Relaxed surfaces of Ca2InOsO6 (P21/c)

Miller indices refer to the conventional cell with roughly a = 5.5 Å, b = 5.8 Å, c = 9.6 Å, beta = 124.5°. A slab's termination, or an adsorbate's site, needn't be the most stable one. Unless it was free, the lattice is the bulk crystal's, which may come from another functional.

A (100) slab (24 Ca, 12 In, 72 O and 12 Os atoms), relaxed in r2SCAN with the first 40 atoms held:
120
Lattice="11.1292 0 0 5.3079 9.7818 0 0 0 27.8071" pbc="T T F"
In 2.686 1.598 12.006
In 8.25 1.598 12.006
In 5.34 6.489 12.006
In 10.904 6.489 12.006
O 6.63 0.368 12.707
O 0.831 0.761 12.707
O 3.719 5.259 12.707
O 9.05 5.652 12.707
O 3.862 0.237 13.178
Ca 11.196 2.965 13.196
O 7.615 3.282 13.178
Ca 5.292 3.536 13.196
O 12.08 5.128 13.178
Ca 8.286 7.856 13.196
O 4.704 8.172 13.178
Ca 13.511 8.427 13.196
O 9.396 0.871 13.696
O 2.593 2.952 13.696
O 6.485 5.762 13.696
O 10.811 7.843 13.696
Os 8.138 4.843 14.254
Os 13.703 4.843 14.254
Os 10.792 9.734 14.254
Os 16.357 9.734 14.254
O 5.465 1.843 14.812
O 9.791 3.924 14.812
O 13.683 6.734 14.812
O 6.88 8.815 14.812
Ca 2.765 1.259 15.312
O 11.572 1.514 15.33
Ca 7.99 1.83 15.312
O 4.195 4.558 15.33
Ca 10.984 6.15 15.312
O 8.661 6.404 15.33
Ca 5.08 6.721 15.312
O 12.414 9.449 15.33
O 7.226 4.034 15.801
O 12.557 4.427 15.801
O 15.445 8.925 15.801
O 9.646 9.318 15.801
In 5.532 0.146 7.3
In 8.379 4.831 7.273
In 13.75 5.037 7.3
In 5.468 9.722 7.273
O 12.198 3.7 8.255
O 6.425 4.041 8.279
O 9.288 8.591 8.255
O 14.644 8.932 8.279
O 4.888 1.681 8.761
O 9.357 3.511 8.75
O 13.106 6.572 8.761
O 6.447 8.402 8.75
Ca 8.606 1.317 8.869
Ca 2.585 2.056 8.881
Ca 5.696 6.208 8.869
Ca 10.804 6.947 8.881
O 11.047 1.384 9.147
O 3.841 4.18 9.118
O 8.137 6.275 9.147
O 12.06 9.071 9.118
Os 5.466 3.241 9.679
Os 11.019 3.258 9.689
Os 8.109 8.149 9.689
Os 13.685 8.132 9.679
O 2.747 0.257 10.307
O 7.092 2.267 10.304
O 10.965 5.148 10.307
O 4.182 7.158 10.304
Ca 5.331 0.243 10.773
O 12.649 2.966 10.817
Ca 8.323 4.554 10.765
O 5.968 4.778 10.826
Ca 13.55 5.134 10.773
O 9.738 7.857 10.817
Ca 5.413 9.445 10.765
O 14.186 9.669 10.826
O 4.519 2.475 11.266
O 9.882 2.794 11.274
O 12.738 7.365 11.266
O 6.971 7.685 11.274
In 5.365 3.191 16.486
In 10.932 3.194 16.488
In 8.021 8.085 16.489
In 13.584 8.082 16.486
O 9.284 1.951 17.194
O 3.471 2.34 17.193
O 6.373 6.842 17.194
O 11.69 7.232 17.193
O 6.598 1.828 17.643
O 3.687 6.719 17.643
O 2.1 0.029 17.659
O 10.318 4.92 17.658
Ca 10.886 0.205 17.779
Ca 2.728 4.579 17.783
Ca 7.975 5.096 17.779
Ca 10.947 9.47 17.783
O 12.087 2.583 18.21
O 5.365 4.491 18.197
O 9.176 7.474 18.21
O 13.584 9.381 18.198
Os 8.226 1.523 18.826
Os 2.622 1.618 18.833
Os 5.315 6.414 18.826
Os 10.84 6.509 18.833
O 4.218 0.756 19.285
O 8.201 3.346 19.3
O 12.435 5.646 19.285
O 5.29 8.237 19.3
O 9.82 1.307 19.662
Ca 5.515 2.748 19.671
O 3.197 3.12 19.671
Ca 10.558 3.52 19.653
O 6.909 6.198 19.663
Ca 13.733 7.638 19.671
O 11.415 8.01 19.672
Ca 7.647 8.411 19.653
O 1.659 0.825 20.095
O 7.067 1.059 20.094
O 9.877 5.716 20.094
O 4.157 5.949 20.094

A (121) slab (40 Ca, 20 In, 120 O and 20 Os atoms), relaxed in r2SCAN:
200
Lattice="13.4621 0 0 4.3278 17.1113 0 0 0 26.4529" pbc="T T F"
O 10.301 2.92 6.767
O 12.998 2.657 7.127
In 13.282 11.102 7.704
O 9.569 8.321 7.917
O 3.164 0.486 8.013
Os 11.479 2.706 7.968
O 11.871 6.582 8.037
O 7.021 14.944 8.031
O 4.98 16.924 7.966
O 12.096 9.24 8.068
Ca 1.563 2.172 8.224
Ca 9.774 10.608 8.458
In 13.217 16.302 8.738
O 3.051 3.772 8.822
In 4.347 7.749 8.756
O 11.541 12.14 8.753
O 14.638 5.91 8.917
Os 11.018 7.878 8.912
Ca 14.119 8.196 8.912
Os 6.436 16.333 8.873
Ca 9.584 16.915 8.885
O 9.979 14.481 8.974
O 11.945 1.502 9.312
O 10.64 3.66 9.32
Ca 7.8 7.855 9.387
O 5.878 12.383 9.364
Ca 16.67 16.366 9.397
O 7.779 10.066 9.46
Ca 12.433 5.216 9.814
O 12.615 14.484 9.775
O 5.18 1.918 9.88
O 3.738 6.023 9.946
O 9.858 6.521 9.929
O 2.67 8.724 9.92
O 13.971 10.462 9.866
Ca 7.69 13.51 9.858
O 7.241 0.114 9.991
O 7.871 2.854 9.988
Os 2.199 4.873 9.992
O 2.963 11.603 9.972
Os 11.022 13.402 9.996
O 5.259 15.296 10.009
O 1.608 0.849 10.111
O 14.075 3.569 10.099
Ca 5.262 4.283 10.104
In 8.812 4.712 10.143
In 4.28 13.264 10.137
O 10.503 9.292 10.224
O 7.897 16.168 10.227
O 12.505 7.583 10.348
Ca 14.28 12.975 10.335
O 9.477 12.183 10.405
O 7.064 5.848 10.507
Ca 5.64 10.461 10.521
O 16.054 14.47 10.564
O 5.603 8.101 10.708
O 14.455 16.629 10.741
Ca 9.944 1.842 10.902
Os 6.683 1.668 11.049
Os 15.559 10.239 11.015
In 13.466 1.773 11.116
In 8.827 10.243 11.256
Ca 3.402 1.501 11.412
Ca 12.305 10.036 11.439
O 12.036 12.439 11.437
O 3.114 3.831 11.476
O 1.519 5.943 11.534
O 10.463 14.551 11.544
O 8.171 8.222 11.735
O 17.026 16.896 11.7
Ca 3.308 7.441 11.867
Ca 12.252 15.958 11.88
O 9.593 4.258 12.027
O 11.752 2.494 12.113
O 6.059 3.254 12.076
O 12.201 5.295 12.109
Os 6.584 7.12 12.068
O 4.956 13.008 12.139
Os 15.484 15.704 12.106
O 5.55 0.468 12.159
O 14.539 8.939 12.177
O 3.707 10.04 12.15
O 7.104 11.108 12.228
O 14.851 11.73 12.154
O 7.558 13.924 12.152
In 8.785 15.712 12.181
O 8.218 1.349 12.288
Ca 10.008 6.927 12.269
In 13.35 7.146 12.314
Ca 5.342 15.497 12.398
O 13.993 14.511 12.521
O 5.057 6.023 12.577
O 1.073 1.917 12.987
Ca 14.531 4.28 13.031
O 11.66 8.344 12.985
Ca 9.869 12.838 12.959
O 7.113 16.889 12.951
O 9.946 10.536 13.052
Os 11.166 4.044 13.2
In 4.429 4.091 13.19
In 13.239 12.605 13.263
Os 6.502 12.652 13.254
O 7.721 6.16 13.402
Ca 16.599 12.416 13.422
Ca 7.798 3.858 13.495
O 6.008 8.352 13.469
O 16.595 14.779 13.466
O 14.882 16.918 13.502
O 3.675 2.185 13.932
O 12.61 10.674 13.877
Ca 12.326 1.199 14.055
In 4.317 9.55 14.14
O 10.564 5.588 14.226
Ca 7.66 9.769 14.185
O 9.45 15.347 14.166
Os 2.184 0.992 14.347
In 8.883 0.984 14.273
O 10.11 2.772 14.302
O 12.712 3.687 14.314
O 2.817 4.966 14.299
O 13.961 6.656 14.303
O 3.128 7.757 14.277
O 5.466 11.401 14.345
O 5.916 14.202 14.341
O 12.118 16.228 14.294
Os 11.084 9.576 14.386
O 8.075 12.438 14.427
O 11.609 13.442 14.378
Ca 5.416 0.738 14.574
Ca 14.36 9.255 14.588
O 9.497 8.474 14.719
O 4.97 16.912 14.753
O 7.205 2.145 14.909
O 16.148 10.752 14.919
O 5.632 4.257 15.016
Ca 5.362 6.659 15.015
O 14.553 12.865 14.978
Ca 14.266 15.195 15.042
In 8.84 6.453 15.198
In 4.202 14.924 15.337
Os 2.109 6.457 15.439
Os 10.985 15.027 15.404
Ca 7.724 14.854 15.552
O 3.213 0.066 15.712
O 12.064 8.595 15.746
O 1.613 2.226 15.889
Ca 12.028 6.234 15.933
O 10.603 10.848 15.947
O 8.191 4.512 16.048
Ca 3.388 3.72 16.118
O 5.163 9.113 16.106
O 9.771 0.527 16.226
O 7.165 7.404 16.23
In 13.388 3.432 16.316
In 8.855 11.984 16.311
Ca 12.406 12.412 16.349
O 16.061 15.847 16.343
O 12.409 1.4 16.444
O 3.593 13.127 16.353
Os 6.645 3.293 16.457
O 14.705 5.093 16.482
O 14.997 7.971 16.534
O 7.809 10.175 16.525
O 13.93 10.673 16.509
Os 15.469 11.823 16.461
O 9.797 13.841 16.465
O 10.427 16.582 16.462
Ca 9.978 3.185 16.595
O 3.696 6.234 16.588
Ca 5.235 11.48 16.64
O 12.489 14.777 16.573
O 5.052 2.212 16.679
O 9.888 6.63 16.994
Ca 0.998 0.33 17.056
O 11.79 4.313 17.089
Ca 9.867 8.841 17.067
O 7.028 13.036 17.135
O 5.723 15.194 17.141
O 7.688 2.215 17.48
Ca 3.549 8.501 17.541
Os 6.649 8.817 17.541
O 3.031 10.786 17.536
Os 11.232 0.363 17.58
O 14.617 12.925 17.631
Ca 12.412 16.891 17.569
In 4.451 0.393 17.715
O 6.127 4.557 17.7
In 13.321 8.947 17.698
Ca 7.894 6.087 17.996
Ca 16.106 14.524 18.23
O 10.646 1.751 18.423
O 5.571 7.457 18.385
O 5.797 10.114 18.417
O 14.504 16.209 18.44
O 8.098 8.375 18.537
Os 6.19 13.992 18.487
O 17.015 16.884 18.488
In 4.386 5.593 18.749
O 4.671 14.042 19.329
O 7.368 13.78 19.688

A (11-3) slab (16 Ca, 8 In, 48 O and 8 Os atoms), relaxed in r2SCAN:
80
Lattice="7.8978 0 0 -0.2938 11.1416 0 0 0 26.6324" pbc="T T F"
O 4.727 1.154 7.847
O 3.316 6.691 7.864
O 3.487 9.641 8.145
O 3.75 3.913 8.233
O 5.784 5.535 8.688
In -0.151 11.134 9.024
Os 3.902 11.12 9.046
Ca 5.645 2.982 9.102
Os 3.887 5.537 9.055
In 0.025 5.565 9.082
O 2.318 0.58 9.237
Ca 1.984 2.87 9.193
Ca 2.257 8.249 9.432
O 5.698 10.48 9.389
Ca 5.915 8.199 9.473
O 2.09 5.276 9.736
O 7.698 3.558 10.038
O 0.275 9.245 10.101
O 4.13 7.078 10.318
O 4.61 1.411 10.429
O 7.306 6.801 10.744
O 4.474 4.433 10.775
O 3.433 9.968 10.777
O 7.855 0.993 11
O 2.086 2.689 11.41
Ca 2.112 0.192 11.641
Ca 5.88 0.034 11.785
O 1.856 7.669 11.831
Os 0.01 8.302 11.846
Os 0.175 2.735 11.855
O 6.01 8.879 11.919
Ca 2.491 5.402 11.997
In 4.134 2.724 12.054
Ca 6.129 5.366 12.095
In 3.899 8.352 12.082
O 6.215 2.817 12.474
O 0.418 4.534 12.656
O 0.596 9.83 12.954
O 3.827 0.862 13.106
O 4.429 6.548 13.141
O 0.603 1.829 13.529
O 7.605 7.284 13.494
O 3.54 4.002 13.681
O 3.718 9.297 13.979
O 5.819 11.015 14.161
Ca 5.905 8.466 14.539
In 0.237 5.48 14.553
Ca 1.645 8.43 14.638
In 0.002 11.108 14.581
O 6.024 4.953 14.716
Ca 6.448 2.656 14.849
Os 4.126 5.53 14.788
O 2.28 6.163 14.804
Os 3.961 11.097 14.779
Ca 2.318 2.498 14.994
O 2.344 0.001 15.225
O 4.473 1.697 15.634
O 0.703 3.864 15.858
O 4.728 7.032 15.891
O 7.56 9.398 15.859
O 7.718 1.279 16.206
O 0.006 6.753 16.317
O 3.861 4.587 16.534
O 4.336 10.274 16.597
O 2.046 8.555 16.899
O 6.336 3.353 17.245
Ca 1.879 5.583 17.203
Ca 6.119 5.633 17.162
O 2.112 2.109 17.398
Ca 2.152 10.962 17.441
Ca 6.389 10.85 17.532
Os 0.234 2.712 17.589
In 4.288 2.697 17.611
Os 0.249 8.295 17.579
In 4.112 8.267 17.553
O 6.25 8.296 17.947
O 0.386 9.919 18.401
O 0.65 4.191 18.49
O 7.601 1.537 18.788
O 0.82 7.141 18.771

A (21-3) slab (40 Ca, 20 In, 120 O and 20 Os atoms), relaxed in r2SCAN:
200
Lattice="11.1455 0 0 5.2691 18.6674 0 0 0 26.7823" pbc="T T F"
O 13.863 10.852 6.942
In 10.858 8.857 7.287
O 7.154 10.652 7.461
In 8.049 18.178 7.492
O 0.778 0.207 7.864
O 11.687 2.935 7.88
O 6.004 0.252 8.147
Ca 11.14 5.149 8.221
O 8.929 5.458 8.159
Ca 4.9 5.552 8.243
O 11.685 14.748 8.151
Ca 7.523 14.908 8.201
O 2.571 5.623 8.311
Ca 13.892 14.49 8.296
O 5.222 14.995 8.265
O 9.499 0.648 8.543
Os 13.695 11.075 8.628
O 3.575 1.167 8.656
O 9.289 9.528 8.724
O 12.356 9.698 8.707
Os 8.161 11.138 8.727
Os 11.006 1.576 8.811
O 9.742 12.05 8.755
O 3.836 12.405 8.829
Os 5.355 1.728 8.882
O 6.984 2.664 9.03
Ca 4.902 17.117 8.957
O 7.223 12.853 9.099
O 4.52 3.531 9.15
O 11.06 7.218 9.167
Ca 2.413 7.729 9.182
O 13.711 16.562 9.163
Ca 11.319 16.74 9.153
Ca 8.562 7.366 9.307
O 4.753 7.567 9.338
O 7.356 16.942 9.365
In 8.308 4.295 9.713
In 10.939 13.687 9.705
O 12.531 12.136 9.754
In 5.318 13.629 9.843
O 9.914 2.891 9.888
In 2.677 4.324 9.912
O 6.469 5.521 9.948
O 9.111 14.892 9.898
O 3.205 10.252 10.309
Ca 10.887 10.422 10.325
O 0.615 1.104 10.428
Ca 8.243 1.221 10.445
O 7.791 10.788 10.533
O 11.957 5.075 10.69
Ca 5.455 9.95 10.69
Ca 2.891 0.646 10.795
O 5.306 1.527 10.755
O 14.65 14.507 10.765
O 6.947 8.125 10.864
O 11.972 15.256 10.93
O 9.621 17.453 10.867
O 9.308 5.878 10.97
Os 5.448 6.839 10.988
Os 8.109 16.184 10.983
Os 13.67 16.19 11.046
O 3.953 5.566 11.125
Os 11.018 6.787 11.066
O 6.623 14.876 11.078
O 15.42 17.165 11.19
O 12.769 7.714 11.269
O 12.666 17.896 11.313
Ca 5.49 3.762 11.44
O 10.075 8.48 11.419
O 5.253 12.178 11.441
Ca 8.076 13.055 11.395
O 2.606 2.873 11.46
O 10.38 12.649 11.572
Ca 13.921 12.466 11.673
Ca 11.206 3.172 11.797
O 7.762 3.331 11.765
O 4.454 8.178 12.055
In 8.217 9.287 12.126
O 7.102 17.492 12.097
In 2.653 9.304 12.243
In 10.858 18.592 12.221
O 12.08 10.569 12.324
In 5.305 18.63 12.312
O 9.435 1.226 12.454
O 6.124 6.027 12.687
O 8.775 15.353 12.656
Ca 5.116 15.507 12.698
Ca 2.471 6.166 12.798
Ca 8.409 5.679 13.047
O 11.104 6.451 13.024
O 6.425 10.205 12.995
Ca 11.044 15.011 12.984
O 13.732 15.879 13.016
O 3.788 0.868 13.068
O 9.486 10.6 13.242
O 1.064 1.56 13.289
O 3.695 10.89 13.252
Os 10.993 11.864 13.317
O 6.845 1.232 13.425
Os 2.775 2.53 13.411
Os 5.405 11.851 13.371
O 12.481 13.149 13.358
Os 8.333 2.517 13.466
O 4.485 3.491 13.53
O 9.84 3.781 13.541
O 7.116 12.821 13.494
Ca 10.916 8.702 13.735
O 4.392 13.513 13.715
O 1.755 4.176 13.787
O 8.221 7.93 13.758
O 10.863 17.17 13.766
Ca 13.55 18.037 13.798
Ca 5.709 8.215 13.984
O 13.202 8.354 14.095
Ca 8.333 17.541 14.084
O 15.82 17.696 14.126
O 9.89 13.155 14.328
O 7.246 3.812 14.458
In 5.527 5.077 14.539
In 8.144 14.418 14.471
In 13.736 14.456 14.561
In 11.109 5.094 14.657
O 3.726 6.203 14.727
O 6.347 15.556 14.685
O 11.563 11.05 15.017
Ca 8.12 11.209 14.985
Ca 5.404 1.915 15.109
O 8.946 1.732 15.211
O 2.927 2.203 15.341
Ca 13.835 10.619 15.342
O 5.574 11.508 15.322
Ca 11.249 1.326 15.388
O 9.251 5.901 15.363
O 6.556 6.667 15.514
O 11.928 15.152 15.469
O 9.175 15.884 15.592
Os 8.307 7.594 15.716
O 4.227 8.815 15.657
Os 10.925 16.858 15.737
O 6.826 18.172 15.705
Os 2.732 7.542 15.794
O 10.018 8.503 15.812
Os 5.34 16.865 15.8
O 12.378 6.256 15.919
O 14.974 15.595 15.916
O 12.623 17.792 15.852
O 14.019 12.854 16.027
Ca 5.289 13.735 15.987
O 9.945 18.541 16.017
Ca 2.725 4.431 16.092
O 7.368 9.306 16.092
O 11.534 3.593 16.25
Ca 11.083 13.16 16.337
O 7.565 13.277 16.354
Ca 8.438 3.959 16.457
O 4.976 4.129 16.473
O 12.856 8.86 16.834
In 2.862 0.752 16.939
In 5.503 10.057 16.869
O 9.411 11.489 16.895
O 15.484 18.157 16.885
O 6.795 2.244 17.028
In 8.387 0.694 17.077
In 11.018 10.085 17.069
O 3.428 6.815 17.445
O 6.093 16.106 17.418
Ca 10.764 7.014 17.475
Ca 5.767 6.652 17.6
O 8.265 7.163 17.615
O 3.66 10.85 17.632
Ca 13.276 16.308 17.629
O 10.883 16.486 17.619
O 0.957 1.528 17.683
O 12.341 11.717 17.752
Ca 8.547 15.932 17.826
Os 13.97 12.653 17.9
O 4.343 1.976 17.953
O 9.584 2.331 18.027
Os 8.32 12.804 17.971
Os 11.165 3.243 18.055
O 6.969 4.683 18.075
O 10.036 4.852 18.059
O 4.604 13.215 18.126
Os 5.63 3.306 18.154
O 9.826 13.733 18.239
Ca 3.28 8.829 18.539
O 5.609 8.758 18.471
O 8.228 18.054 18.517
Ca 10.703 18.558 18.486
O 10.397 8.923 18.623
Ca 8.186 9.233 18.561
O 13.322 14.129 18.636
Ca 5.926 18.141 18.581
O 12.91 18.3 18.631
O 7.639 11.446 18.903
O 7.402 14.175 18.919
O 12.171 3.728 19.322
In 5.4 14.871 19.29
In 8.467 5.524 19.495
O 5.462 3.529 19.84

A (12-2) slab (40 Ca, 20 In, 120 O and 20 Os atoms), relaxed in r2SCAN:
200
Lattice="11.1292 0 0 5.4354 18.3002 0 0 0 27.0359" pbc="T T F"
O 10.634 7.022 7.197
In 2.687 4.448 7.314
In 5.517 13.548 7.301
O 9.119 15.19 7.501
Ca 2.528 1.114 7.921
O 4.741 1.12 8.097
Ca 10.774 10.116 8.099
O 12.991 10.373 8.105
O 6.478 15.263 8.207
O 11.172 1.329 8.331
Ca 6.09 10.137 8.347
Ca 8.839 0.977 8.421
O 12.047 5.053 8.354
O 8.367 10.391 8.398
O 6.363 5.089 8.534
O 3.832 5.783 8.583
O 14.833 14.302 8.57
O 4.559 8.408 8.728
O 12.261 14.799 8.727
O 12.725 17.446 8.735
Os 11.214 6.701 8.76
Os 8.227 15.793 8.791
O 15.28 16.958 8.795
Os 5.453 6.691 8.858
O 7.135 7.611 8.883
Os 13.736 15.85 8.865
Ca 13.256 12.455 8.962
Ca 5.231 3.103 9.08
O 7.518 17.498 9.076
O 2.704 2.907 9.195
O 10.87 12 9.277
O 6.09 12.357 9.289
O 8.85 3.206 9.352
O 12.76 7.383 9.432
O 10.352 8.328 9.475
Ca 11.228 3.255 9.577
In 2.759 9.292 9.591
In 10.906 18.28 9.629
Ca 8.446 12.273 9.718
O 9.721 16.502 9.89
In 5.542 18.266 9.89
Ca 8.102 5.565 9.971
In 8.368 9.029 9.99
O 10.389 5.759 10.153
Ca 5.365 14.951 10.19
O 6.729 1.726 10.292
O 3.855 11.041 10.261
O 7.798 14.75 10.284
O 9.327 0.821 10.62
O 6.454 9.98 10.592
O 5.416 6.493 10.719
O 13.915 15.677 10.73
Ca 2.95 5.907 10.767
Ca 11.22 15.074 10.855
O 3.992 1.06 10.982
O 12.277 10.174 10.963
Os 5.519 11.662 11.031
O 1.263 1.366 11.088
Os 8.367 2.48 11.064
Os 2.79 2.589 11.128
O 4.365 3.774 11.123
O 12.653 12.903 11.139
O 9.508 10.499 11.191
Os 11.081 11.698 11.162
O 1.562 4.143 11.275
O 9.911 13.272 11.362
O 5.804 16.866 11.48
O 7.415 4.149 11.588
O 8.434 7.63 11.607
O 4.633 13.336 11.587
Ca 8.239 17.524 11.566
O 3.258 8.308 11.669
Ca 10.986 8.473 11.684
O 11.598 17.46 11.813
O 9.995 3.252 11.893
O 7.172 12.388 11.898
Ca 5.591 8.416 12.032
Ca 13.905 17.589 12.084
In 5.586 4.972 12.349
In 11.064 5.037 12.294
In 13.914 14.136 12.303
In 8.309 14.166 12.356
Ca 5.606 1.62 12.537
Ca 13.834 10.825 12.533
O 12.26 6.787 12.634
O 7.892 1.695 12.847
O 5.012 10.879 12.784
O 9.5 15.932 12.817
O 3.75 5.886 13.003
O 2.814 2.399 13.102
O 11.136 11.494 13.142
O 12.128 15.058 13.088
Ca 11.443 1.917 13.158
Ca 8.534 11.028 13.215
O 15.096 15.655 13.283
O 6.694 6.451 13.391
O 6.712 15.095 13.404
O 9.478 5.908 13.46
Os 2.798 7.544 13.453
Os 8.337 7.507 13.544
Os 5.609 16.729 13.484
O 10.162 0.029 13.569
O 7.234 9.141 13.625
Os 11.148 16.693 13.576
O 7.253 17.786 13.638
O 9.979 8.581 13.745
Ca 5.413 13.209 13.813
O 5.697 3.538 13.927
Ca 8.197 4.019 13.87
O 12.947 9.178 13.94
O 13.94 12.742 13.886
O 4.761 0.05 14.026
O 11.748 4.242 14.182
O 4.446 8.305 14.211
O 8.934 13.358 14.245
O 12.815 17.45 14.395
Ca 2.905 4.317 14.492
Ca 11.242 13.412 14.496
In 8.576 0.899 14.734
In 2.925 0.964 14.68
In 5.638 10.07 14.672
In 11.162 10.101 14.725
Ca 11.17 6.648 14.945
Ca 8.356 15.821 14.997
O 9.645 2.684 15.135
O 6.774 11.849 15.131
O 2.348 6.776 15.216
Ca 14.089 15.764 15.345
O 1.096 1.787 15.44
O 9.314 10.9 15.442
O 10.688 15.928 15.36
O 5.512 16.606 15.421
Ca 5.707 6.712 15.463
O 8.142 7.37 15.548
O 4.036 10.965 15.667
O 6.949 1.793 15.753
O 4.439 13.738 15.837
O 4.146 2.162 15.905
Os 5.72 3.347 15.901
O 7.247 4.571 15.941
O 12.423 11.333 15.889
Os 13.994 12.539 15.867
Os 11.273 3.457 15.964
O 4.518 4.877 16.047
Os 8.427 12.574 15.998
O 12.799 14.062 16.066
Ca 2.727 9.163 16.174
Ca 5.56 0.029 16.262
O 11.157 8.559 16.299
O 8.53 17.744 16.309
O 10.313 5.116 16.408
O 7.492 14.257 16.437
O 1.781 4.21 16.737
O 6.148 9.488 16.744
Ca 8.581 9.286 16.838
O 10.091 13.195 16.767
O 9.252 0.177 16.875
In 5.578 15.207 17.039
Ca 0.41 0.371 17.058
In 8.404 5.971 17.139
O 4.226 7.735 17.139
Ca 5.5 11.963 17.311
In 3.04 5.957 17.399
In 11.187 14.944 17.437
Ca 8.412 2.681 17.451
O 14.723 15.909 17.554
O 12.316 16.853 17.597
O 10.79 2.73 17.676
O 7.856 11.879 17.74
O 5.806 3.029 17.834
O 14.205 12.237 17.751
Ca 3.279 2.834 17.948
O 6.428 6.739 17.953
Ca 11.819 11.781 18.066
O 6.811 16.625 18.145
O 9.795 7.279 18.234
Os 5.72 8.444 18.238
Os 11.339 8.387 18.163
Os 8.494 17.545 18.171
O 12.35 6.79 18.294
O 12.815 9.436 18.301
O 9.388 15.828 18.301
Os 13.862 17.536 18.269
O 4.68 0.154 18.446
O 2.148 0.848 18.494
O 10.242 9.935 18.459
Ca 10.8 4.96 18.608
O 5.579 13.846 18.63
O 7.593 0.883 18.673
O 8.468 4.607 18.697
Ca 7.856 14.1 18.682
O 7.469 8.974 18.821
O 3.77 4.817 18.931
O 12.084 13.864 18.923
Ca 14.301 14.121 18.929
Ca 5.983 4.822 19.108
O 4.828 9.046 19.529
In 5.824 1.489 19.714
In 8.429 10.689 19.728
O 14.441 17.216 19.832

A (010) slab (16 Ca, 8 In, 48 O and 8 Os atoms), relaxed in r2SCAN:
80
Lattice="7.8527 0 0 -0.0232 10.9511 0 0 0 26.8263" pbc="T T F"
O 4.48 1.041 7.768
O 4.468 6.517 7.768
O 3.585 3.866 8.278
O 3.574 9.341 8.278
Ca 5.599 2.687 8.95
Ca 5.588 8.163 8.949
In 0.036 0.008 9.068
O 2.11 0.591 9.099
In 0.025 5.483 9.068
Os 3.926 5.453 9.072
O 2.098 6.067 9.099
Os 3.915 10.928 9.072
O 5.794 4.885 9.432
O 5.783 10.36 9.432
Ca 2.029 2.806 9.604
Ca 2.017 8.282 9.604
O 7.451 1.862 10.16
O 7.439 7.338 10.16
O 4.323 1.506 10.363
O 4.311 6.982 10.363
O 0.428 4.338 10.874
O 3.482 4.451 10.852
O 0.416 9.813 10.874
O 3.47 9.926 10.852
Ca 5.81 0.059 11.661
Ca 5.799 5.535 11.661
O 1.849 2.161 11.798
O 1.837 7.637 11.798
Os 7.831 2.747 11.926
Os 7.819 8.223 11.926
In 3.898 2.741 12.082
In 3.887 8.217 12.082
O 5.966 3.292 12.183
O 5.954 8.767 12.183
Ca 1.964 5.397 12.293
Ca 1.952 10.872 12.293
O 7.431 1.117 12.954
O 7.419 6.593 12.954
O 4.338 0.976 13.252
O 4.327 6.451 13.252
O 0.413 3.729 13.566
O 0.401 9.204 13.566
O 3.5 3.853 13.872
O 3.488 9.329 13.872
Ca 5.891 2.663 14.527
Ca 5.88 8.139 14.527
In 7.829 0.011 14.745
O 2.046 0.556 14.654
In 7.817 5.487 14.745
O 2.034 6.031 14.654
Os 3.91 0.009 14.905
Os 3.898 5.484 14.905
O 5.771 4.901 15.029
O 5.76 10.376 15.029
Ca 1.872 2.804 15.162
Ca 1.861 8.279 15.162
O 4.366 1.6 15.941
O 4.354 7.075 15.941
O 7.414 1.728 15.97
O 7.403 7.204 15.97
O 0.383 4.256 16.466
O 0.372 9.731 16.466
O 3.533 4.598 16.675
O 3.521 10.073 16.675
Ca 5.967 0.061 17.226
Ca 5.956 5.536 17.226
O 1.877 2.158 17.39
O 1.865 7.633 17.391
In 3.965 2.729 17.745
In 3.954 8.204 17.745
Os 0.006 2.721 17.755
O 6.027 3.336 17.754
Os -0.005 8.197 17.755
O 6.015 8.811 17.754
Ca 1.67 5.433 17.873
Ca 1.659 10.909 17.873
O 7.519 1.133 18.547
O 7.508 6.608 18.547
O 0.557 3.785 19.056
O 0.546 9.261 19.056
